Relaxed surfaces of FeCoB2 (Pmc21)

Miller indices refer to the conventional cell with roughly a = 3.0 Å, b = 4.0 Å, c = 5.3 Å. A slab's termination, or an adsorbate's site, needn't be the most stable one. Unless it was free, the lattice is the bulk crystal's, which may come from another functional.

A (112) slab (48 B, 24 Co and 24 Fe atoms), relaxed in r2SCAN with the first 32 atoms held:
96
Lattice="4.9476 0 0 2.2247 14.2239 0 0 0 23.9399" pbc="T T F"
Fe 4.158 0.077 10.61
Fe 2.797 7.189 10.61
B 5.002 2.025 10.708
B 3.64 9.137 10.708
Fe 1.774 3.234 11.031
B 4.381 5.825 10.988
Fe 5.36 10.346 11.031
B 3.019 12.937 10.988
Co 1.658 0.654 11.1
Co 5.244 7.766 11.1
B 2.723 5.145 11.202
B 6.309 12.257 11.202
B 3.344 1.892 11.414
B 1.982 9.004 11.414
Co 4.267 3.803 11.56
Co 2.906 10.915 11.56
Fe 1.009 5.603 12.38
Fe 4.595 12.715 12.38
B 3.213 0.439 12.479
B 1.852 7.551 12.479
Fe 4.933 1.648 12.801
B 2.593 4.239 12.758
Fe 3.572 8.76 12.801
B 6.179 11.351 12.758
Co 3.456 6.179 12.87
Co 2.095 13.291 12.87
B 0.934 3.558 12.972
B 4.52 10.67 12.972
B 1.556 0.306 13.184
B 5.142 7.418 13.184
Co 2.479 2.216 13.33
Co 6.065 9.328 13.33
Fe 2.794 3.238 7.174
B 3.594 5.185 7.19
Fe 6.38 10.35 7.174
B 2.233 12.297 7.19
B 4.384 1.873 7.44
B 3.022 8.985 7.44
Fe 5.307 6.417 7.455
Fe 3.946 13.529 7.455
B 2.83 1.174 7.642
Co 5.121 3.864 7.616
B 1.469 8.286 7.642
Co 3.76 10.976 7.616
B 1.95 5.076 7.741
B 5.537 12.188 7.741
Co 2.923 6.952 8.019
Co 6.509 14.064 8.019
Fe 1.041 1.682 8.698
Fe 4.627 8.794 8.698
B 1.815 3.629 8.925
B 5.401 10.741 8.925
B 2.586 0.284 9.187
B 1.225 7.396 9.187
Fe 3.531 4.818 9.301
Fe 2.169 11.93 9.301
Co 3.459 2.222 9.369
B 4.508 6.756 9.434
Co 2.098 9.334 9.369
B 3.147 13.868 9.434
B 5.128 3.47 9.646
B 3.767 10.582 9.646
Co 1.089 5.376 9.777
Co 4.675 12.488 9.777
Fe 4.172 4.012 14.165
B 5.003 5.972 14.229
Fe 2.81 11.124 14.165
B 3.642 13.084 14.229
Fe 3.145 0.075 14.524
B 0.823 2.607 14.537
Fe 1.783 7.187 14.524
B 4.409 9.719 14.537
Co 1.669 4.602 14.638
Co 5.256 11.714 14.638
B 4.098 1.956 14.747
B 2.737 9.068 14.747
B 3.392 5.791 14.958
B 2.03 12.902 14.958
Co 0.659 0.582 15.325
Co 4.245 7.694 15.325
Fe 2.433 2.457 15.914
Fe 6.019 9.569 15.914
B 3.308 4.315 16.218
B 1.946 11.427 16.218
B 3.889 1.108 16.36
Co 4.927 2.999 16.351
Fe 5.054 5.539 16.353
B 2.527 8.22 16.36
Co 3.566 10.111 16.351
Fe 3.693 12.651 16.353
B 2.318 0.403 16.472
B 5.904 7.515 16.472
B 1.656 4.227 16.74
Co 2.491 6.151 16.673
B 5.242 11.339 16.74
Co 6.077 13.262 16.673
